Relaxed structures from a DFT study of interstitial H in amorphous Ga2O3

They can include metastable forms and reference structures, such as a clean host or a free molecule. Learned potentials proposed many of the starting structures, and made any amorphous part.

A periodic cell (Ga72HO108, charge +1), relaxed in r2SCAN:
181
Lattice="12.9577 0 0 0 12.9577 0 0 0 12.9577" pbc="T T T"
O 3.482 0.416 0.042
Ga 9.066 2.033 0.05
O 11.722 12.33 0.174
O 1.564 5.288 0.292
O 8.06 7.11 0.278
O 10.406 8.983 0.316
Ga 8.05 11.876 0.398
O 10.554 3.067 0.574
Ga 0.552 11.999 0.613
Ga 3.918 2.061 0.688
O 2.299 2.907 0.702
O 0.149 7.755 0.67
O 2.93 8.129 0.688
O 4.98 10.904 0.673
O 8.028 3.37 0.823
O 9.183 0.465 0.862
Ga 6.239 3.745 0.888
Ga 9.535 4.66 0.901
O 11.434 5.485 0.992
O 5.808 8.247 0.957
Ga 1.43 8.734 1.549
O 1.032 10.453 1.539
O 6.218 5.422 1.664
O 9.186 11.095 1.76
Ga 1.654 4.304 1.926
O 6.881 12.387 1.891
Ga 10.623 12.504 1.866
O 5.261 2.405 2.002
Ga 12.371 6.674 2.018
Ga 4.32 8.321 1.95
Ga 11.489 2.971 2.107
Ga 8.098 6.965 2.106
Ga 10.346 9.597 2.137
O 0.896 12.793 2.24
O 11.575 1.149 2.458
O 0.315 3.113 2.505
O 9.156 5.447 2.486
Ga 5.484 11.23 2.452
O 11.593 10.969 2.552
O 0.866 5.907 2.845
O 9.033 8.431 2.787
O 11.713 8.135 2.937
O 4.133 6.88 3.068
O 4.448 9.773 3.086
Ga 0.543 1.36 3.173
O 2.97 4.425 3.219
Ga 0.4 11.167 3.229
O 4.603 12.707 3.218
Ga 5.745 1.226 3.303
O 1.966 8.43 3.347
Ga 8.13 12.233 3.284
Ga 5.683 5.922 3.357
O 10.562 3.243 3.685
O 7.177 6.941 3.708
O 9.81 12.781 3.67
Ga 2.386 6.506 3.75
O 2.25 1.501 4.036
O 7.023 10.92 4.005
O 7.367 0.914 4.09
O 2.133 11.332 4.093
Ga 9.496 4.67 4.243
Ga 10.808 1.249 4.299
Ga 2.996 9.708 4.261
Ga 3.128 12.847 4.321
Ga 3.295 3.047 4.374
Ga 8.858 7.823 4.555
O 12.591 0.708 4.73
O 7.932 3.78 4.666
Ga 11.819 8.681 4.665
O 4.836 2.024 4.787
O 5.269 4.934 4.841
O 12.91 10.164 4.787
O 9.916 6.338 4.989
O 10.099 9.302 5.062
Ga 8.187 2.028 5.317
O 2.597 6.658 5.548
Ga 7.427 10.323 5.641
O 9.881 1.647 5.868
Ga 6.545 4.125 5.932
O 7.797 8.46 5.896
O 2.858 3.817 5.964
O 3.654 9.716 5.963
O 3.85 12.737 6.049
Ga 3.956 5.531 6.108
O 11.935 7.779 6.244
O 12.743 2.882 6.334
Ga 5.386 1.113 6.411
Ga 0.248 1.035 6.458
Ga 0.444 10.573 6.527
O 6.836 2.345 6.567
O 10.233 4.351 6.551
Ga 11.042 6.081 6.595
Ga 4.743 11.159 6.728
O 8.729 11.157 6.672
O 4.795 7.154 6.786
Ga 10.155 9.921 6.794
O 1.15 12.255 6.772
O 6.328 12.508 6.817
Ga 6.34 8.073 6.942
O 6.086 9.938 6.853
O 1.362 9.05 7.02
O 12.84 5.668 7.077
Ga 10.977 2.666 7.249
O 7.339 5.183 7.207
Ga 3.211 8.254 7.161
O 11.663 10.909 7.275
O 4.871 4.361 7.369
Ga 0.479 7.415 7.417
O 1.877 1.609 7.631
Ga 3.395 3.141 7.616
Ga 0.488 4.052 7.603
O 11.831 0.893 7.69
Ga 2.566 12.738 7.913
O 4.446 1.621 7.984
Ga 7.802 12.236 7.955
Ga 9.026 4.752 8.066
O 2.215 6.982 8.223
O 10.214 6.242 8.34
O 9.829 8.986 8.324
O 3.899 11.531 8.329
Ga 11.211 12.327 8.413
H 1.449 1.721 8.5
O 9.508 2.9 8.483
O 2.134 4.209 8.485
Ga 6.147 4.768 8.731
O 6.952 7.935 8.697
O 12.245 3.327 8.846
O 9.449 12.915 8.759
O 4.208 8.77 8.856
O 12.575 7.947 9.027
Ga 8.254 9.143 9.283
O 7.543 10.865 9.327
O 7.087 0.597 9.421
Ga 2.747 5.734 9.531
Ga 10.736 7.622 9.496
Ga 5.437 1.524 9.631
O 7.869 4.925 9.558
O 4.811 5.915 9.635
O 1.729 12.702 9.587
Ga 9.315 1.616 9.741
Ga 5.409 7.68 9.734
Ga 3.71 10.32 9.701
O 1.889 9.973 9.783
O 5.572 3.355 9.897
O 11.904 11.79 10.074
Ga 0.981 8.386 10.209
Ga 12.461 2.556 10.47
Ga 0.712 11.26 10.472
O 4.269 0.536 10.647
Ga 7.583 12.164 10.649
O 9.225 8.358 10.655
O 11.007 1.391 10.758
O 2.95 4.444 10.936
O 2.058 7.03 10.877
O 1.257 2.073 11.096
Ga 2.417 0.586 11.185
Ga 8.149 4.306 11.219
O 4.724 10.663 11.17
O 8.518 2.425 11.253
Ga 4.812 4.47 11.345
O 11.538 7.027 11.259
O 6.015 8.061 11.395
O 0.037 9.533 11.395
O 9.191 12.109 11.55
Ga 10.954 12.586 11.492
O 12.703 4.056 11.583
O 6.633 4.99 12.005
O 9.655 5.034 12.015
O 1.378 12.126 11.981
Ga 1.624 3.737 12.056
Ga 11.519 5.362 12.058
O 6.659 12.622 12.147
Ga 4.816 12.278 12.244
Ga 11.922 8.473 12.39
Ga 8.762 8.64 12.419
O 4.414 5.997 12.502
Ga 5.771 9.604 12.506
O 7.606 10.092 12.541
O 5.024 3.084 12.589
Ga 2.697 6.584 12.584
Ga 6.151 6.681 12.833

A periodic cell (Ga72HO108, charge +1), relaxed in HSE06:
181
Lattice="12.9577 0 0 0 12.9577 0 0 0 12.9577" pbc="T T T"
O 3.495 0.424 0.022
Ga 9.066 2.034 0.059
O 11.716 12.326 0.185
O 1.586 5.291 0.298
O 8.057 7.125 0.283
O 10.405 8.977 0.317
Ga 8.054 11.871 0.391
O 10.548 3.067 0.595
Ga 0.54 11.996 0.627
Ga 3.925 2.066 0.675
O 2.312 2.915 0.701
O 0.145 7.76 0.679
O 2.929 8.126 0.684
O 4.974 10.904 0.654
O 8.025 3.378 0.805
O 9.181 0.465 0.86
Ga 6.237 3.75 0.882
Ga 9.536 4.658 0.901
O 5.796 8.249 0.94
O 11.436 5.492 0.995
Ga 1.436 8.734 1.542
O 1.018 10.447 1.542
O 6.208 5.42 1.657
O 9.195 11.097 1.751
Ga 1.66 4.3 1.927
Ga 4.319 8.318 1.943
O 6.885 12.363 1.875
Ga 10.617 12.502 1.871
O 5.269 2.398 1.981
Ga 12.379 6.673 2.024
Ga 11.494 2.968 2.116
Ga 8.115 6.983 2.105
Ga 10.347 9.6 2.133
O 0.876 12.783 2.253
Ga 5.473 11.236 2.428
O 11.57 1.149 2.469
O 0.32 3.101 2.492
O 9.154 5.454 2.475
O 11.587 10.966 2.564
O 0.873 5.904 2.844
O 9.049 8.435 2.803
O 11.716 8.124 2.947
O 4.137 6.878 3.058
O 4.452 9.775 3.071
Ga 0.541 1.356 3.179
O 2.967 4.417 3.222
Ga 0.397 11.154 3.233
O 4.6 12.711 3.195
Ga 5.732 1.233 3.295
Ga 5.691 5.929 3.348
O 1.982 8.428 3.333
Ga 8.122 12.242 3.272
O 10.568 3.258 3.683
Ga 2.394 6.503 3.744
O 7.181 6.949 3.691
O 9.8 12.786 3.664
O 2.25 1.492 4.026
O 7.025 10.943 4.012
O 7.366 0.934 4.053
O 2.138 11.326 4.083
Ga 9.496 4.68 4.225
Ga 3.004 9.708 4.249
Ga 10.807 1.244 4.299
Ga 3.132 12.842 4.305
Ga 3.281 3.038 4.375
Ga 8.855 7.826 4.569
O 12.588 0.73 4.739
O 7.942 3.792 4.664
Ga 11.82 8.673 4.67
O 4.822 2.015 4.773
O 5.291 4.95 4.841
O 12.91 10.157 4.796
O 9.9 6.333 5
O 10.108 9.282 5.094
Ga 8.181 2.035 5.29
O 2.612 6.652 5.536
Ga 7.416 10.351 5.646
O 9.871 1.66 5.85
Ga 6.556 4.131 5.93
O 7.77 8.484 5.877
O 2.877 3.817 5.962
O 3.641 9.707 5.955
O 3.859 12.728 6.024
Ga 3.973 5.537 6.099
O 11.967 7.736 6.22
Ga 5.38 1.109 6.399
O 12.746 2.88 6.362
Ga 0.239 1.033 6.469
O 6.827 2.344 6.53
Ga 0.431 10.562 6.537
O 10.243 4.351 6.569
Ga 11.049 6.071 6.603
Ga 4.717 11.164 6.72
O 8.719 11.164 6.688
O 4.798 7.167 6.78
Ga 10.141 9.934 6.807
O 6.068 9.96 6.843
O 1.133 12.245 6.778
O 6.327 12.515 6.814
Ga 6.325 8.105 6.94
O 1.353 9.049 7.041
O 12.835 5.658 7.125
Ga 10.976 2.664 7.239
O 7.349 5.156 7.223
Ga 3.206 8.248 7.155
O 11.652 10.908 7.289
O 4.877 4.376 7.365
Ga 0.481 7.405 7.429
O 1.875 1.589 7.636
Ga 3.411 3.154 7.609
Ga 0.487 4.044 7.636
O 11.808 0.883 7.678
Ga 2.522 12.72 7.938
O 4.453 1.638 7.965
Ga 7.786 12.248 7.967
Ga 9.035 4.747 8.075
O 2.221 6.971 8.213
O 10.213 6.245 8.342
O 9.826 8.981 8.324
O 3.865 11.525 8.318
Ga 11.203 12.327 8.428
H 1.451 1.72 8.499
O 9.532 2.9 8.49
O 2.147 4.2 8.486
Ga 6.153 4.758 8.734
O 6.945 7.959 8.689
O 9.444 12.926 8.785
O 12.267 3.297 8.871
O 4.202 8.767 8.855
O 12.575 7.943 9.036
Ga 8.257 9.146 9.285
O 7.561 10.869 9.334
O 7.054 0.577 9.413
Ga 2.755 5.736 9.527
Ga 10.735 7.619 9.495
Ga 5.422 1.519 9.618
O 7.875 4.903 9.563
O 4.818 5.917 9.628
O 1.708 12.699 9.609
Ga 5.41 7.681 9.729
Ga 3.705 10.315 9.697
Ga 9.372 1.63 9.756
O 1.887 9.976 9.813
O 5.562 3.352 9.892
O 11.9 11.789 10.085
Ga 0.976 8.389 10.216
Ga 12.482 2.553 10.498
Ga 0.704 11.256 10.496
O 4.255 0.534 10.633
Ga 7.59 12.178 10.644
O 9.23 8.363 10.653
O 11.032 1.384 10.779
O 2.95 4.458 10.937
O 2.057 7.034 10.871
O 1.27 2.078 11.116
Ga 2.414 0.584 11.198
Ga 8.153 4.302 11.227
O 4.721 10.661 11.159
O 8.543 2.422 11.254
Ga 4.815 4.475 11.338
O 11.534 7.021 11.264
O 6.017 8.064 11.386
O 0.024 9.526 11.398
Ga 10.952 12.578 11.505
O 12.708 4.056 11.602
O 9.19 12.114 11.556
O 6.637 4.995 11.998
O 9.66 5.027 12.023
O 1.364 12.133 11.997
Ga 1.635 3.746 12.063
Ga 11.521 5.36 12.067
O 6.658 12.612 12.139
Ga 4.818 12.274 12.226
Ga 11.918 8.461 12.395
Ga 8.764 8.643 12.415
O 4.421 6.006 12.483
Ga 5.775 9.605 12.495
O 7.608 10.088 12.541
O 5.024 3.099 12.586
Ga 2.706 6.584 12.572
Ga 6.154 6.685 12.827

A periodic cell (Ga72HO108, charge -1), relaxed in r2SCAN:
181
Lattice="12.9577 0 0 0 12.9577 0 0 0 12.9577" pbc="T T T"
O 3.52 0.456 0.003
Ga 9.089 2.028 0.096
O 11.617 12.28 0.207
H 0.243 1.515 0.266
O 1.568 5.277 0.31
O 8.062 7.123 0.291
O 10.393 8.96 0.325
Ga 8.052 11.875 0.377
Ga 0.404 12.947 0.52
O 10.579 3.048 0.628
O 4.935 10.896 0.581
Ga 3.974 2.074 0.684
O 2.374 2.942 0.727
O 0.159 7.713 0.668
O 2.94 8.082 0.661
O 8.056 3.392 0.826
O 9.133 0.474 0.938
Ga 6.272 3.781 0.88
Ga 9.586 4.658 0.929
O 5.806 8.266 0.917
O 11.454 5.479 0.99
Ga 1.442 8.75 1.499
O 1.137 10.448 1.539
O 6.252 5.45 1.673
O 9.168 11.068 1.744
O 6.872 12.321 1.846
Ga 1.66 4.281 1.949
Ga 4.319 8.301 1.915
Ga 10.599 12.446 1.893
O 5.292 2.469 1.999
Ga 12.404 6.649 2.032
Ga 8.11 6.972 2.129
Ga 10.344 9.572 2.148
Ga 11.501 2.923 2.173
O 0.876 12.809 2.308
Ga 5.419 11.253 2.356
O 11.531 1.105 2.543
O 9.178 5.473 2.493
O 0.334 3.084 2.565
O 11.565 10.919 2.59
O 9.009 8.454 2.81
O 0.867 5.856 2.883
O 11.686 8.075 2.943
O 4.424 9.789 3.015
O 4.566 12.793 3.004
O 4.165 6.886 3.071
Ga 0.432 11.114 3.083
O 3.002 4.44 3.216
Ga 5.761 1.25 3.268
Ga 0.579 1.358 3.283
O 1.972 8.34 3.313
Ga 8.11 12.201 3.259
Ga 5.706 5.927 3.373
O 10.572 3.292 3.712
O 7.179 6.961 3.733
O 9.8 12.678 3.73
Ga 2.42 6.47 3.752
O 7.42 0.964 3.961
O 2.317 1.507 4.034
O 6.976 10.98 4.05
Ga 2.93 9.692 4.142
O 2.155 11.347 4.101
Ga 3.186 12.838 4.232
Ga 9.501 4.704 4.264
Ga 10.835 1.12 4.362
Ga 3.359 3.049 4.362
O 7.939 3.79 4.644
Ga 8.805 7.915 4.606
Ga 11.849 8.669 4.652
O 0.031 10.112 4.747
O 12.634 0.735 4.817
O 4.887 2.014 4.771
O 5.285 4.91 4.832
O 9.831 6.379 5.048
O 10.144 9.289 5.074
Ga 8.213 2.024 5.26
O 2.647 6.64 5.563
O 3.581 9.536 5.844
Ga 7.321 10.652 5.781
O 4.162 12.597 5.802
O 9.888 1.623 5.87
O 2.877 3.835 5.923
Ga 6.549 4.084 5.928
O 7.736 8.659 5.885
Ga 3.984 5.466 6.134
O 11.957 7.734 6.224
Ga 5.498 1.002 6.367
O 12.746 2.916 6.371
Ga 0.384 1.096 6.522
O 6.883 2.324 6.524
O 10.227 4.341 6.539
Ga 0.469 10.535 6.503
Ga 11.031 6.07 6.601
Ga 4.441 10.984 6.633
O 6.717 12.571 6.655
O 4.841 7.119 6.794
Ga 10.181 9.893 6.804
O 8.826 11.152 6.754
O 1.173 12.184 6.8
Ga 6.301 8.189 6.902
O 5.961 10.048 6.899
O 12.822 5.639 7.133
Ga 3.162 8.107 7.07
O 1.355 9.003 7.065
Ga 11.004 2.653 7.236
O 7.343 5.132 7.214
O 11.7 10.867 7.293
O 2.035 1.535 7.371
O 4.869 4.274 7.361
Ga 0.456 7.382 7.445
Ga 3.32 2.969 7.532
O 11.892 0.887 7.694
Ga 0.496 4.026 7.677
O 4.558 1.549 7.918
Ga 7.96 12.33 7.991
Ga 2.419 12.81 8.049
Ga 9.028 4.723 8.065
O 2.207 6.906 8.216
O 3.757 11.531 8.245
O 9.857 8.935 8.327
O 10.212 6.213 8.356
Ga 11.317 12.31 8.432
O 9.531 2.881 8.475
O 2.174 4.149 8.475
Ga 6.143 4.716 8.71
O 6.941 7.99 8.654
O 4.172 8.749 8.801
O 9.561 12.946 8.832
O 12.211 3.35 8.891
O 12.574 7.915 9.053
Ga 8.275 9.148 9.265
O 7.624 10.884 9.317
O 7.102 0.581 9.413
Ga 2.767 5.671 9.511
Ga 10.735 7.591 9.515
Ga 5.446 1.496 9.584
O 7.876 4.889 9.564
O 4.831 5.894 9.615
Ga 3.687 10.31 9.64
Ga 5.399 7.676 9.675
O 1.654 12.654 9.689
Ga 9.446 1.647 9.788
O 5.592 3.324 9.902
O 1.895 9.959 9.888
O 11.904 11.744 10.126
Ga 0.988 8.36 10.224
Ga 12.56 2.528 10.462
O 4.256 0.5 10.583
Ga 7.567 12.162 10.644
O 9.213 8.34 10.654
Ga 0.7 11.211 10.661
O 11.09 1.383 10.793
O 2.063 6.991 10.864
O 1.365 2.127 11.035
O 2.98 4.457 10.962
O 4.767 10.669 11.066
Ga 2.408 0.579 11.198
Ga 8.182 4.295 11.229
O 8.582 2.416 11.278
Ga 4.847 4.459 11.333
O 11.528 7.006 11.275
O 5.995 8.045 11.353
O 0.013 9.482 11.402
Ga 10.934 12.565 11.506
O 12.743 4.041 11.59
O 9.16 12.146 11.581
O 6.666 4.996 12.006
O 9.686 5.013 12.031
Ga 1.657 3.726 12.078
Ga 11.553 5.335 12.062
O 1.355 12.182 12.096
O 6.641 12.632 12.131
Ga 4.804 12.278 12.172
Ga 11.917 8.445 12.425
Ga 8.757 8.641 12.415
Ga 5.759 9.602 12.441
O 4.443 5.973 12.511
O 7.596 10.091 12.498
O 5.083 3.08 12.574
Ga 2.714 6.542 12.565
Ga 6.167 6.693 12.819

A periodic cell (Ga72HO108, charge -1), relaxed in HSE06:
181
Lattice="12.9577 0 0 0 12.9577 0 0 0 12.9577" pbc="T T T"
Ga 9.105 2.049 0.146
O 11.586 12.352 0.223
H 0.213 1.579 0.298
O 1.576 5.258 0.319
O 8.027 7.18 0.253
O 10.381 8.964 0.314
Ga 8.036 11.892 0.369
Ga 0.369 0.053 0.529
O 4.918 10.893 0.554
Ga 3.984 2.078 0.663
O 2.38 2.931 0.715
O 10.575 3.046 0.745
O 0.137 7.725 0.705
O 2.919 8.055 0.666
O 8.056 3.423 0.81
Ga 6.271 3.79 0.868
Ga 9.62 4.686 0.947
O 5.785 8.265 0.904
O 9.103 0.485 0.981
O 11.431 5.539 0.951
Ga 1.437 8.735 1.516
O 6.195 5.453 1.647
O 1.229 10.443 1.598
O 9.163 11.073 1.711
O 6.854 12.28 1.842
Ga 4.303 8.277 1.905
Ga 10.575 12.437 1.892
O 5.317 2.434 1.961
Ga 1.653 4.239 1.958
Ga 12.395 6.623 2.057
Ga 8.044 7.096 2.086
Ga 10.342 9.572 2.132
Ga 11.47 2.936 2.325
Ga 5.381 11.235 2.328
O 0.757 12.821 2.326
O 9.075 5.593 2.409
O 11.581 10.901 2.531
O 0.348 2.998 2.561
O 11.355 1.123 2.731
O 8.983 8.519 2.82
O 0.872 5.823 2.876
O 11.657 8.044 2.962
O 4.398 9.772 2.991
O 4.567 12.779 2.989
O 4.141 6.867 3.06
Ga 0.433 11.106 3.085
Ga 5.801 1.211 3.217
O 3.003 4.397 3.212
Ga 8.096 12.137 3.246
O 1.954 8.316 3.331
Ga 0.592 1.343 3.357
Ga 5.699 5.935 3.352
O 10.822 3.863 3.684
O 7.124 7.035 3.689
Ga 2.41 6.448 3.753
O 9.796 12.396 3.84
O 7.497 0.974 3.86
O 2.331 1.475 4.06
Ga 9.448 4.891 4.147
Ga 2.913 9.687 4.125
O 6.928 10.992 4.07
O 2.158 11.353 4.114
Ga 3.221 12.822 4.246
Ga 3.389 3.014 4.348
Ga 10.889 0.702 4.521
O 7.99 3.839 4.583
Ga 8.77 7.978 4.613
O 4.916 1.965 4.719
Ga 11.839 8.659 4.657
O 5.33 4.914 4.822
O 0.007 10.121 4.75
O 12.709 0.593 4.875
Ga 8.27 2.069 5.143
O 9.732 6.443 5.115
O 10.151 9.293 5.094
O 2.668 6.596 5.56
O 9.95 1.673 5.741
O 3.563 9.521 5.83
Ga 7.291 10.715 5.806
O 4.196 12.582 5.802
O 2.932 3.794 5.91
Ga 6.615 4.102 5.898
O 7.699 8.718 5.877
Ga 4.024 5.445 6.121
O 11.977 7.685 6.195
Ga 5.542 1.009 6.334
O 6.938 2.328 6.412
O 12.796 2.874 6.371
Ga 0.459 10.52 6.51
Ga 0.416 1.067 6.579
O 10.257 4.345 6.603
Ga 11.022 6.062 6.609
Ga 4.394 10.968 6.634
O 6.765 12.595 6.641
O 4.848 7.13 6.774
Ga 10.165 9.911 6.807
O 8.823 11.169 6.768
Ga 6.279 8.234 6.899
O 5.935 10.085 6.915
O 1.173 12.152 6.864
Ga 3.154 8.075 7.043
O 1.344 8.985 7.051
Ga 11.032 2.666 7.211
O 7.372 5.099 7.23
O 12.817 5.626 7.17
O 11.69 10.871 7.299
O 2.066 1.503 7.422
O 4.894 4.275 7.354
Ga 3.353 2.958 7.527
Ga 0.448 7.369 7.454
O 11.856 0.856 7.65
Ga 0.517 4.016 7.668
O 4.619 1.57 7.88
Ga 7.968 12.345 8.009
Ga 9.056 4.705 8.087
Ga 2.408 12.78 8.106
O 2.205 6.899 8.211
O 9.85 8.94 8.316
O 3.738 11.51 8.256
O 2.199 4.144 8.449
O 10.211 6.224 8.372
O 9.556 2.847 8.463
Ga 11.316 12.301 8.457
O 6.93 8.012 8.643
Ga 6.16 4.695 8.706
O 4.161 8.733 8.795
O 12.25 3.304 8.874
O 9.567 12.943 8.867
O 12.572 7.933 9.052
Ga 8.272 9.155 9.248
O 7.64 10.894 9.325
O 7.091 0.571 9.411
Ga 2.77 5.667 9.499
Ga 10.732 7.603 9.507
Ga 5.444 1.491 9.573
O 7.891 4.833 9.572
O 4.84 5.886 9.599
Ga 3.679 10.282 9.642
Ga 5.395 7.668 9.661
O 1.643 12.637 9.738
Ga 9.484 1.658 9.805
O 5.581 3.316 9.895
O 1.892 9.954 9.931
O 11.903 11.741 10.149
Ga 0.975 8.358 10.237
Ga 12.576 2.535 10.467
O 4.24 0.503 10.559
O 9.218 8.366 10.637
Ga 7.572 12.171 10.646
Ga 0.696 11.201 10.71
O 11.119 1.382 10.793
O 2.971 4.46 10.95
O 2.042 6.981 10.86
O 1.366 2.128 11.053
O 4.762 10.668 11.052
Ga 2.402 0.582 11.222
O 8.622 2.404 11.304
Ga 8.186 4.278 11.254
Ga 4.842 4.465 11.315
O 11.524 7.014 11.264
O 5.975 8.053 11.337
O 0.006 9.473 11.425
Ga 10.926 12.577 11.508
O 12.743 4.053 11.577
O 9.153 12.175 11.6
O 6.662 5.004 11.988
O 9.699 4.983 12.037
Ga 11.55 5.343 12.045
Ga 1.658 3.733 12.078
O 1.315 12.209 12.133
Ga 4.801 12.273 12.146
O 6.63 12.638 12.121
Ga 11.908 8.424 12.437
Ga 8.751 8.673 12.385
Ga 5.753 9.604 12.426
O 4.434 5.986 12.467
O 7.583 10.11 12.479
O 5.076 3.102 12.566
Ga 2.703 6.529 12.555
Ga 6.151 6.698 12.788
O 3.531 0.462 12.932

A periodic cell (Ga72HO108, charge -1), relaxed in r2SCAN:
181
Lattice="12.9577 0 0 0 12.9577 0 0 0 12.9577" pbc="T T T"
O 3.589 0.429 0.055
O 11.705 12.241 0.181
O 1.587 5.324 0.331
O 8.039 7.105 0.274
O 10.395 8.961 0.344
Ga 8.073 11.78 0.398
O 10.601 3.001 0.494
O 4.936 10.911 0.632
Ga 0.532 11.972 0.622
Ga 3.965 2.089 0.702
O 0.118 7.73 0.695
O 2.901 8.146 0.7
O 9.186 0.399 0.753
O 2.381 2.972 0.783
O 8.09 3.237 0.805
Ga 6.334 3.71 0.853
Ga 9.507 4.513 0.886
O 5.756 8.239 0.964
O 11.501 5.365 1.051
Ga 1.394 8.712 1.575
O 1.001 10.432 1.578
O 6.268 5.388 1.667
O 9.18 11.063 1.817
Ga 10.601 12.519 1.838
O 6.891 12.337 1.864
O 5.313 2.44 2.004
Ga 11.513 2.972 2.047
Ga 1.675 4.324 1.954
Ga 12.366 6.631 2.045
Ga 4.284 8.329 1.967
Ga 8.126 6.89 2.086
Ga 10.349 9.589 2.163
O 0.902 12.783 2.241
O 11.602 1.145 2.438
Ga 5.45 11.258 2.394
O 0.33 3.118 2.502
O 9.183 5.382 2.456
O 11.571 10.979 2.6
O 9.056 8.371 2.765
O 0.873 5.913 2.891
O 11.74 8.114 2.967
O 4.159 6.889 3.086
O 4.425 9.81 3.07
O 4.582 12.764 3.107
Ga 0.562 1.365 3.162
Ga 5.731 1.264 3.32
O 2.978 4.477 3.262
Ga 5.696 5.897 3.342
Ga 0.38 11.18 3.253
Ga 8.126 12.207 3.268
O 1.984 8.419 3.356
O 9.789 12.844 3.632
O 10.588 3.232 3.65
O 7.208 6.896 3.697
Ga 2.415 6.49 3.774
O 2.292 1.52 3.975
O 7.027 10.905 4.011
O 7.334 0.872 4.1
O 2.124 11.353 4.11
Ga 9.503 4.635 4.235
Ga 10.852 1.265 4.279
Ga 2.98 9.725 4.26
Ga 3.151 12.858 4.271
Ga 3.29 3.068 4.394
Ga 8.85 7.8 4.533
O 7.925 3.747 4.64
O 12.638 0.742 4.746
Ga 11.806 8.689 4.685
O 4.852 2.081 4.81
O 5.266 4.936 4.838
O 12.915 10.158 4.813
O 9.94 6.329 4.955
O 10.073 9.301 5.036
Ga 8.196 1.995 5.287
O 2.637 6.694 5.568
Ga 7.44 10.282 5.626
O 9.895 1.648 5.841
Ga 6.509 4.06 5.914
O 7.789 8.411 5.889
O 4.031 12.686 5.892
O 2.803 3.879 5.953
O 3.639 9.676 5.951
Ga 3.955 5.501 6.134
O 12.729 2.926 6.303
O 11.818 7.877 6.338
Ga 5.413 1.065 6.429
Ga 0.366 1.11 6.485
O 10.189 4.357 6.509
O 6.867 2.303 6.56
Ga 11.026 6.084 6.573
Ga 0.436 10.584 6.564
Ga 4.717 11.135 6.713
O 8.759 11.062 6.656
O 4.8 7.116 6.831
Ga 10.2 9.844 6.811
O 6.068 9.919 6.811
O 12.871 5.735 6.892
Ga 6.326 8.061 6.935
O 1.136 12.229 6.855
O 6.388 12.49 6.885
O 1.337 9.038 7.016
Ga 3.183 8.213 7.125
Ga 10.954 2.675 7.216
O 7.312 5.149 7.162
O 2.031 1.578 7.314
O 4.848 4.283 7.343
O 11.65 10.909 7.304
Ga 0.573 4.123 7.433
Ga 0.437 7.451 7.439
Ga 3.296 3.015 7.58
O 11.865 0.973 7.676
Ga 7.881 12.167 7.913
O 4.514 1.593 8.015
Ga 8.979 4.73 8.041
Ga 2.509 12.869 7.994
O 2.182 6.971 8.216
O 9.822 8.897 8.331
O 3.829 11.57 8.269
O 10.298 6.139 8.389
Ga 11.236 12.399 8.398
O 9.472 2.896 8.478
O 2.122 4.213 8.459
O 12.151 3.654 8.709
Ga 6.104 4.792 8.697
O 6.926 7.948 8.693
O 9.453 12.884 8.685
O 4.164 8.806 8.825
H 11.731 4.443 9.079
O 12.565 7.913 9.072
Ga 8.255 9.11 9.29
O 7.532 10.828 9.291
O 7.207 0.644 9.498
O 7.838 5.081 9.514
Ga 2.737 5.74 9.513
Ga 10.727 7.572 9.546
O 4.795 5.947 9.592
Ga 5.503 1.558 9.658
Ga 8.975 1.629 9.719
Ga 5.362 7.715 9.71
Ga 3.66 10.372 9.66
O 1.806 12.729 9.689
O 1.836 10.018 9.787
O 5.572 3.398 9.889
O 11.902 11.86 10.082
Ga 0.961 8.431 10.246
Ga 0.711 11.353 10.502
Ga 12.628 2.235 10.595
Ga 7.705 12.068 10.649
O 4.397 0.494 10.652
O 9.198 8.314 10.675
O 2.979 4.547 10.947
O 2.069 7.089 10.877
O 4.706 10.653 11.129
O 10.115 1.13 11.153
O 1.6 2.143 11.206
O 8.214 2.635 11.175
Ga 8.149 4.462 11.176
Ga 2.542 0.594 11.268
O 11.525 6.985 11.3
Ga 4.829 4.495 11.355
O 5.96 8.059 11.381
O 12.954 9.546 11.428
O 12.816 4.09 11.502
Ga 10.815 12.435 11.529
O 9.209 11.54 11.588
O 9.686 5.047 12.04
O 6.629 5.052 12.008
O 1.435 12.112 12.04
Ga 1.684 3.786 12.084
Ga 11.583 5.282 12.104
O 6.747 12.559 12.112
Ga 4.896 12.28 12.199
Ga 11.902 8.447 12.405
Ga 8.75 8.644 12.443
O 4.41 6.006 12.544
Ga 5.702 9.578 12.498
O 5.064 3.097 12.577
Ga 2.701 6.605 12.571
Ga 9.177 1.929 12.699
O 7.521 9.993 12.674
Ga 6.135 6.699 12.847
